Relaxed structures: amorphous B70C30 at 2.529 g/cm³

A learned potential made each cell by melting and quenching, and DFT then relaxed it at 0 K.

A cell of the glass, at a fixed density (B70C30), relaxed in r2SCAN+rVV10:
100
Lattice="9.0182 0 0 0 9.0182 0 0 0 9.0182" pbc="T T T"
C 5.923 7.188 0.061
B 4.597 4.776 0.201
B 8.144 0.798 0.292
B 9.014 2.234 0.282
C 4.756 6.315 0.429
B 7.338 6.515 0.406
C 2.347 0.594 0.54
B 5.607 8.717 0.457
B 2.083 7.162 0.556
B 3.241 1.93 0.845
B 0.051 7.359 0.837
B 1.526 4.837 0.948
B 6.553 3.555 1.015
B 0.821 0.943 1.133
C 3.219 4.584 1.11
C 2.702 8.407 1.241
B 7.61 2.269 1.25
C 7.666 5.453 1.467
B 3.985 5.809 1.643
B 8.617 8.709 1.633
B 4.883 1.813 1.699
C 5.453 0.356 1.82
B 7.037 0.675 1.796
B 1.174 6.502 1.788
B 0.221 2.404 1.971
B 2.522 3.49 1.954
B 0.146 5.208 2.05
C 6.858 4.562 2.157
C 0.977 3.745 2.27
B 3.4 8.093 2.629
B 3.34 2.263 2.741
B 0.362 0.818 2.91
B 7.912 1.76 2.915
C 7.91 0.087 2.988
C 4.796 2.498 3.113
C 4.788 8.782 3.096
B 3.635 6.238 3.233
B 2.109 7.092 3.244
B 0.508 6.299 3.462
B 6.908 4.299 3.693
B 0.798 4.53 3.697
B 4.182 1.074 3.818
B 5.747 7.739 3.767
C 7.322 8.104 4.032
B 2.578 1.478 4.117
B 7.467 2.741 4.137
B 5.751 3.111 4.127
B 2.133 5.588 4.197
C 4.923 6.454 4.181
C 1.198 0.667 4.253
B 2.193 8.516 4.325
C 8.273 6.82 4.457
B 5.714 5.147 4.583
B 7.393 5.519 4.945
B 8.436 4.051 4.978
B 1.643 4.065 5.128
B 6.953 0.08 5.275
B 6.54 1.78 5.322
B 4.245 7.017 5.473
B 0.345 1.044 5.609
B 3.673 1.609 5.551
B 8.159 2.284 5.605
B 2.092 2.47 5.555
C 2.949 7.961 5.636
B 5.028 2.595 5.685
B 1.657 6.86 5.716
C 0.079 7.116 5.815
C 2.291 5.317 5.882
C 4.989 4.111 5.971
B 8.53 8.513 6.18
B 6.093 5.286 6.279
B 3.806 5.049 6.49
B 3.554 0.169 6.632
B 7.786 4.939 6.591
C 7.1 2.266 6.846
C 4.879 6.397 6.765
C 6.802 8.515 6.83
B 0.616 0.268 7.149
B 1.157 1.913 7.062
B 2.877 1.854 7.082
B 8.248 3.389 7.095
B 5.126 0.17 7.248
B 8.626 6.297 7.15
B 2.308 8.037 7.181
B 6.329 3.76 7.319
B 1.867 5.466 7.481
B 5.917 7.322 7.488
B 6.874 0.959 7.766
B 2.109 0.524 7.935
B 8.148 8.606 7.939
C 0.469 3.092 8.039
B 3.882 6.115 8.062
C 2.435 6.807 8.108
C 3.393 2.628 8.338
C 1.312 4.361 8.42
C 5.491 0.938 8.459
B 2.936 4.081 8.507
C 8.496 7.129 8.468
C 5.671 3.735 8.774
B 4.83 2.287 8.93

A cell of the glass, at a fixed density (B70C30), relaxed in r2SCAN+rVV10:
100
Lattice="9.0182 0 0 0 9.0182 0 0 0 9.0182" pbc="T T T"
B 6.779 3.314 0.128
B 3.868 6.314 0.112
B 3.831 8.092 0.203
B 2.326 0.018 0.436
B 3.258 1.527 0.388
B 0.546 0.225 0.542
B 5.289 3.901 0.626
B 5.55 8.213 0.621
B 0.299 4.183 0.728
B 4.598 0.653 0.764
C 7.16 1.766 0.803
B 8.72 1.607 0.916
C 4.832 5.429 1.026
B 8.955 7.607 1.142
B 1.401 6.749 1.247
B 6.243 0.573 1.431
C 0.509 2.797 1.437
C 1.279 5.228 1.494
B 2.906 7.583 1.521
B 7.591 6.678 1.588
B 6.393 2.977 1.747
B 3.917 4.406 1.731
B 7.804 5.013 1.698
B 1.413 8.543 1.852
B 3.778 1.691 2.118
B 1.866 2.867 2.095
C 4.759 3.051 2.149
B 5.881 6.154 2.087
B 6.454 7.899 2.107
C 2.397 4.386 2.202
B 0.117 6.2 2.426
C 7.464 3.759 2.667
B 8.864 3.11 2.901
C 2.304 1.6 2.958
C 3.633 7.764 2.992
C 1.54 0.319 3.183
B 6.136 0.267 3.166
B 4.358 0.432 3.301
B 5.197 7.786 3.466
B 5.078 3.786 3.624
C 2.602 5.02 3.597
B 5.81 5.435 3.7
C 6.729 4.112 3.922
B 3.089 6.538 3.865
C 0.585 2.946 4.248
B 8.862 6.202 4.218
C 0.478 0.19 4.262
B 2.065 2.37 4.286
B 1.464 5.73 4.323
B 2.752 8.637 4.26
C 6.902 1.41 4.351
B 4.025 4.928 4.393
B 8.702 1.557 4.452
B 6.076 2.782 4.746
B 7.365 5.436 4.718
C 3.856 0.639 4.813
B 8.787 7.892 4.811
B 6.45 0.184 5.219
B 4.398 3.228 5.245
C 5.072 7.458 5.191
C 3.251 2.016 5.33
B 2.338 7.073 5.351
B 3.932 6.371 5.488
B 6.547 6.769 5.467
B 8.921 3.093 5.633
B 7.251 3.823 5.576
C 7.444 8.059 5.63
B 1.319 8.497 5.61
C 4.947 8.925 5.678
B 7.636 1.889 5.789
B 0.727 6.609 5.764
B 4.259 4.764 6.23
B 5.67 3.608 6.527
B 6.733 5.24 6.57
B 2.677 1.478 6.726
B 2.431 6.027 6.696
B 5.279 6.413 6.662
C 1.42 0.437 6.915
B 7.324 8.727 7.023
B 0.23 1.6 7.099
C 0.656 3.13 7.106
C 3.015 4.603 7.116
C 7.697 1.215 7.205
B 4.877 0.045 7.251
B 2.195 3.323 7.353
B 0.164 6.139 7.452
C 7.731 5.415 7.861
C 5.61 2.934 8.031
B 0.137 4.366 7.965
B 4.822 7.491 8.046
B 4.602 1.542 8.144
C 3.037 2.168 8.069
C 2.763 5.657 8.193
B 6.487 7.897 8.168
C 1.331 8.7 8.237
B 6.78 1.815 8.272
B 7.867 6.932 8.638
B 0.64 7.309 8.598
B 1.337 5.511 8.774
C 7.864 4.412 9

A cell of the glass, at a fixed density (B70C30), relaxed in r2SCAN+rVV10:
100
Lattice="9.0182 0 0 0 9.0182 0 0 0 9.0182" pbc="T T T"
B 0.804 4.696 0.031
C 7.799 8.943 0.02
B 5.839 3.421 0.077
C 6.167 5.004 0.331
C 4.074 0.592 0.407
C 2.453 4.386 0.722
B 1.706 0.082 0.862
B 1.167 1.745 0.879
B 4.109 6.693 0.929
B 2.921 1.248 1.225
B 5.144 5.516 1.42
B 5.181 0.564 1.464
B 5.918 2.498 1.524
B 2.375 3.033 1.463
B 0.399 5.112 1.63
B 7.043 5.661 1.599
B 7.45 8.528 1.608
B 3.342 5.278 1.675
C 7.955 7.004 1.685
C 0.181 6.575 1.99
C 5.887 8.358 2.248
C 7.253 2.783 2.301
B 5.31 6.914 2.342
B 8.46 1.734 2.367
C 3.251 2.253 2.441
B 7.779 4.267 2.427
B 2.834 6.924 2.437
B 2.038 8.496 2.415
B 0.927 2.581 2.501
B 4.748 1.909 2.653
C 0.373 4.042 2.757
C 1.177 7.199 2.87
C 8.199 0.346 2.951
B 4.759 5.214 3.078
B 4.94 0.24 3.194
B 5.902 2.922 3.304
B 3.076 5.465 3.334
B 0.523 8.652 3.438
C 2.138 2.065 3.56
B 3.516 8.487 3.629
B 6.895 5.305 3.683
B 4.07 6.758 3.689
B 6.685 8.983 3.708
B 7.319 1.946 3.81
B 2.046 0.524 3.867
C 5.643 4.31 3.99
B 0.953 4.832 3.961
B 8.401 4.292 4.074
B 5.668 1.399 4.166
C 0.785 7.152 4.366
C 2.327 4.737 4.488
B 2.364 3.142 4.75
B 8.803 5.963 4.787
C 8.013 3.007 4.958
B 6.949 6.539 5.016
C 6.824 8.154 5.081
B 1.048 8.761 5.062
B 3.793 7.517 5.179
B 2.718 8.816 5.299
B 8.747 1.898 5.449
B 3.099 5.788 5.375
B 5.47 4.177 5.558
C 5.248 1.217 5.688
B 1.888 7.264 5.697
B 5.461 7.494 5.849
C 0.138 0.624 6.015
B 4.107 0.312 6.123
C 8.152 6.069 6.114
B 6.993 3.349 6.211
B 7.967 8.588 6.197
C 2.54 3.102 6.311
B 5.412 2.593 6.371
C 4.189 5.224 6.425
B 6.186 9.01 6.38
B 5.644 5.918 6.515
B 4.047 3.635 6.628
B 7.19 5.011 6.715
C 8.516 7.262 6.964
B 2.769 0.482 7.138
C 1.061 7.212 7.225
B 0.984 0.91 7.331
B 1.659 3.829 7.327
B 2.317 2.047 7.529
B 6.543 2.38 7.735
B 5.647 7.278 7.701
B 7.695 3.687 7.796
B 3.554 5.825 7.771
C 4.86 2.808 7.918
B 7.017 0.737 7.955
C 0.209 3.516 8.093
B 6.509 5.788 8.077
B 1.259 6.025 8.106
B 7.497 7.7 8.09
B 1.634 8.49 8.136
B 3.817 1.697 8.311
C 2.39 4.866 8.34
C 0.83 2.139 8.401
C 4.165 7.133 8.429
B 3.44 8.512 8.482
B 0.3 0.477 8.914

A cell of the glass, at a fixed density (B70C30), relaxed in r2SCAN+rVV10:
100
Lattice="9.0182 0 0 0 9.0182 0 0 0 9.0182" pbc="T T T"
C 7.054 0.534 0.356
B 5.457 6.053 0.529
C 5.323 2.569 0.59
B 6.673 3.427 0.613
C 0.241 7.858 0.666
B 2.772 2.916 0.881
C 0.233 2.736 0.99
B 5.559 8.012 1.115
B 2.982 1.344 1.17
B 6.593 1.771 1.168
B 7.817 6.807 1.213
B 3.043 6.476 1.31
B 8.041 8.738 1.365
C 4.562 6.91 1.599
B 4.307 2.437 1.743
B 7.837 2.927 1.747
B 1.401 8.013 1.811
B 1.438 2.155 1.924
B 2.204 0.413 2.305
B 7.135 4.473 2.256
B 3.979 0.669 2.519
C 2.428 5.535 2.453
C 7.994 5.802 2.457
B 6.871 8.041 2.622
B 5.032 8.279 2.636
B 7.013 1.535 2.8
C 7.967 0.258 2.866
C 4.296 3.595 2.932
B 2.783 4.106 2.918
B 5.609 4.537 2.988
B 1.5 6.71 2.971
B 4.721 6.503 3.109
C 1.627 3.033 3.399
B 1.326 1.21 3.546
B 4.425 2.007 3.514
B 7.117 3.16 3.731
B 3.259 6.038 3.731
B 8.92 6.028 3.745
C 5.949 7.486 3.814
C 0.084 0.215 4.009
C 6.001 1.89 4.044
B 3.021 0.81 4.051
B 0.504 3.806 4.067
B 5.892 5.896 4.097
B 0.679 7.624 4.197
B 5.291 3.325 4.334
B 2.398 2.308 4.652
C 8.235 3.436 4.841
B 2.503 7.32 4.758
C 3.356 8.693 5.139
B 8.929 4.884 5.161
C 3.048 5.56 5.189
B 6.285 8.138 5.24
B 6.044 0.888 5.322
B 8.812 0.773 5.5
C 5.936 5.402 5.545
B 8.691 6.564 5.555
C 5.211 4.058 5.722
B 1.771 4.569 5.743
B 4.749 8.811 5.848
C 8.429 2.392 5.939
C 4.371 5.3 5.96
C 2.166 3.01 6.066
B 2.017 6.408 6.24
C 7.404 7.493 6.257
B 2.205 8.179 6.272
B 7.37 1.178 6.432
B 0.923 2.032 6.493
B 0.628 5.533 6.644
B 7.003 5.966 6.593
B 0.955 0.115 6.701
B 5.628 1.505 6.792
B 8.286 8.749 6.868
B 5.592 3.214 6.972
B 4.75 7.663 7.16
B 7.859 2.573 7.43
B 4.407 5.978 7.364
B 3.419 8.785 7.398
B 2.608 2.758 7.572
B 2.961 7.171 7.604
B 1.517 1.158 7.911
B 4.847 0.467 7.952
C 7.51 5.24 7.968
B 6.343 7.379 7.976
B 7.833 0.955 8.121
B 4.731 2.223 8.117
C 6.971 3.792 8.064
C 0.04 5.226 8.179
B 0.273 8.985 8.349
B 3.214 1.255 8.397
B 5.324 3.82 8.529
B 0.187 1.837 8.684
C 4.581 5.145 8.696
C 2.287 3.813 8.763
B 3.058 5.135 8.817
C 5.893 8.707 8.841
B 0.749 6.485 8.92
B 0.734 3.971 8.992
C 6.904 6.288 9
C 2.319 6.582 8.967

A cell of the glass, at a fixed density (B70C30), relaxed in r2SCAN+rVV10:
100
Lattice="9.0182 0 0 0 9.0182 0 0 0 9.0182" pbc="T T T"
B 2.117 4.795 0.086
C 2.894 3.511 0.252
B 7.802 4.857 0.317
B 6.348 5.894 0.348
B 8.201 1.078 0.359
C 5.616 3.129 0.384
B 7.988 6.552 0.516
B 5.213 0.318 0.671
B 2.003 1.093 0.897
B 0.501 0.158 1.078
B 6.718 0.912 1.197
B 0.431 1.981 1.207
B 6.309 4.33 1.158
B 5.288 1.969 1.321
B 3.073 7.459 1.416
B 0.037 5.52 1.486
C 1.69 5.227 1.647
B 6.72 7.1 1.64
B 3.848 1.131 1.689
B 2.821 3.966 1.72
B 8.058 4.103 1.849
C 6.063 8.509 1.783
B 5.657 5.734 1.999
B 4.516 8.265 2.043
B 8.38 6.965 2.191
B 2.866 0.003 2.29
C 0.04 2.938 2.407
C 2.5 6.33 2.383
B 4.193 6.526 2.406
C 0.248 8.313 2.403
B 0.957 4.18 2.736
C 4.383 2.25 2.785
B 6.858 0.457 2.888
C 3.609 3.546 2.906
B 6.747 4.589 2.907
B 1.74 7.909 2.856
B 8.322 5.427 3.095
C 8.329 0.005 3.348
B 6.863 6.335 3.282
B 3.545 0.994 3.5
B 5.877 2.16 3.462
B 8.3 2.921 3.832
C 2.145 6.768 3.818
C 6.753 3.368 3.928
C 0.437 4.815 4.073
B 4.599 6.657 4.103
B 3.386 3.905 4.324
B 5.91 0.738 4.381
B 0.925 6.196 4.53
C 8.621 0.157 4.703
C 6.05 6.764 4.688
B 2.61 0.826 4.892
C 3.259 6.526 4.898
B 4.36 0.379 5.061
B 5.849 8.293 5.233
B 1.044 0.03 5.337
B 2.549 2.464 5.282
B 0.109 3.738 5.259
B 5.332 2.068 5.43
B 7.364 3.394 5.377
C 3.12 5.071 5.376
B 7.32 0.394 5.48
C 4.078 3.03 5.533
C 0.483 7.106 5.682
C 1.402 3.143 6.121
C 4.233 4.374 6.121
B 6.565 6.194 6.15
B 3.717 1.559 6.2
B 3.284 7.33 6.263
B 8.154 4.762 6.433
B 1.598 7.861 6.391
B 2.016 4.548 6.456
B 4.643 8.497 6.531
C 6.403 2.364 6.593
B 8.295 6.614 6.592
C 7.197 1.111 6.835
B 6.299 8.808 7.045
B 6.885 3.89 7.081
B 5.363 4.837 7.092
B 1.056 0.349 7.25
B 1.023 2.133 7.3
B 6.903 7.348 7.504
B 8.517 1.155 7.643
C 1.676 5.421 7.748
B 0.115 5.529 7.747
B 2.466 6.779 7.688
B 4.187 7.233 7.734
C 3.686 1.43 7.776
B 5.718 3.16 7.896
C 5.561 6.257 7.862
C 8.209 4.083 8.018
B 4.592 0.106 8.172
C 2.237 1.232 8.187
C 8.334 7.243 8.173
B 8.912 2.638 8.512
B 0.005 8.669 8.457
B 4.1 2.801 8.623
B 1.768 8.77 8.778
C 2.916 7.644 8.883
B 1.614 2.555 9.012
